Relaxed surfaces of SrLa2Si2S2 (R-3m)

Miller indices refer to the conventional cell with roughly a = 4.1 Å, c = 33.4 Å. A slab's termination, or an adsorbate's site, needn't be the most stable one. Unless it was free, the lattice is the bulk crystal's, which may come from another functional.

A (10-17) slab (8 La, 8 S, 8 Si and 4 Sr atoms), relaxed in PBEsol:
28
Lattice="4.1166 0 0 -2.0583 13.9862 0 0 0 25.1102" pbc="T T F"
Si 2.058 3.938 7.932
S 0 13.636 8.119
La 0 1.757 8.234
Sr 2.058 11.45 8.221
S 0 9.346 8.256
Si 0 4.938 8.545
La 2.058 7.227 8.565
Si 0 6.13 10.69
S 0 1.713 11.064
La 2.058 3.885 11.051
S 2.058 11.458 11.097
Sr 0 13.562 11.094
La 0 9.279 11.273
Si 2.058 6.958 11.565
Si 2.058 8.292 13.545
La 0 5.97 13.838
Sr 0 1.688 14.016
S 2.058 3.792 14.013
S 0 13.537 14.046
La 2.058 11.365 14.059
Si 0 9.12 14.42
La 2.058 8.023 16.545
Si 0 10.312 16.565
Sr 2.058 3.799 16.89
S 0 5.904 16.854
La 0 13.492 16.876
S 0 1.614 16.991
Si 2.058 11.311 17.178

A (10-14) slab (8 La, 8 S, 8 Si and 4 Sr atoms), relaxed in PBEsol:
28
Lattice="4.1166 0 0 0 12.207 0 0 0 27.7346" pbc="T T F"
Si 0 10.515 7.948
La 2.058 0.524 8.291
S 0 2.627 8.519
Sr 2.058 4.693 8.94
S 0 6.74 9.343
La 2.058 8.865 9.666
Si 0 11.132 10.14
Si 2.058 11.824 11.132
La 0 1.939 11.45
S 2.058 4.064 11.776
Sr 0 6.131 12.206
S 2.058 8.21 12.613
La 0 10.293 13.087
Si 2.058 0.399 13.358
Si 0 0.989 14.376
La 2.058 3.303 14.648
S 0 5.386 15.122
Sr 2.058 7.464 15.529
S 0 9.531 15.959
La 2.058 11.656 16.285
Si 0 1.771 16.603
Si 2.058 2.463 17.595
La 0 4.73 18.069
S 2.058 6.855 18.392
Sr 0 8.902 18.795
S 2.058 10.968 19.215
La 0 0.865 19.444
Si 2.058 3.08 19.787

A (1 0 -1 10) slab (20 La, 20 S, 20 Si and 10 Sr atoms), relaxed in PBEsol:
70
Lattice="8.2333 0 0 0 16.3596 0 0 0 27.8909" pbc="T T F"
Sr 8.232 11.114 7.852
S 2.017 9.359 8.259
S 6.214 9.362 8.264
Si 4.118 4.106 8.825
Si 8.231 4.115 8.833
La 8.231 7.381 8.906
La 4.118 7.458 8.878
Si 2.069 5.187 9.286
Si 6.163 5.189 9.292
La 2.055 2.03 9.508
La 6.177 2.031 9.51
S 0 16.284 9.732
S 4.116 16.311 9.747
Sr 2.096 14.22 10.274
Sr 6.137 14.22 10.272
S 0 12.142 10.496
S 4.118 12.15 10.675
Si 2.058 6.767 11.18
Si 6.175 6.774 11.19
La 2.089 9.993 11.157
La 6.146 9.99 11.168
La 0 4.616 11.914
La 4.116 4.619 11.908
Si 0.002 7.758 11.887
Si 4.115 7.752 11.888
S 2.059 2.487 12.294
S 6.174 2.487 12.299
Sr 0 0.407 12.693
Sr 4.117 0.41 12.705
S 2.052 14.7 13.067
S 6.181 14.699 13.065
Si 0.001 9.417 13.582
Si 4.116 9.407 13.6
La -0.001 12.586 13.601
La 4.117 12.588 13.603
La 2.058 7.183 14.288
La 6.176 7.184 14.29
Si 2.059 10.364 14.291
Si 6.174 10.353 14.309
S 4.123 5.071 14.824
S 8.227 5.071 14.826
Sr 2.058 3.001 15.186
Sr 6.175 3.004 15.198
S 0.001 0.924 15.592
S 4.116 0.924 15.597
Si 2.06 12.019 16.003
Si 6.173 12.013 16.004
La 2.059 15.151 15.983
La 6.174 15.154 15.977
La 0.029 9.78 16.723
La 4.086 9.777 16.734
Si 0 12.996 16.701
Si 4.117 13.004 16.711
S 2.057 7.621 17.216
S 6.175 7.629 17.394
Sr 0.038 5.55 17.619
Sr 4.079 5.551 17.617
S 2.059 3.46 18.144
S 6.175 3.487 18.159
La 4.12 1.381 18.383
La 8.231 1.38 18.381
Si 0.012 14.582 18.599
Si 4.106 14.583 18.605
La 2.057 12.312 19.013
La 6.177 12.39 18.985
Si 2.057 15.665 19.066
Si 6.177 15.656 19.058
S 4.158 10.412 19.632
S 8.195 10.409 19.627
Sr 6.177 8.656 20.039
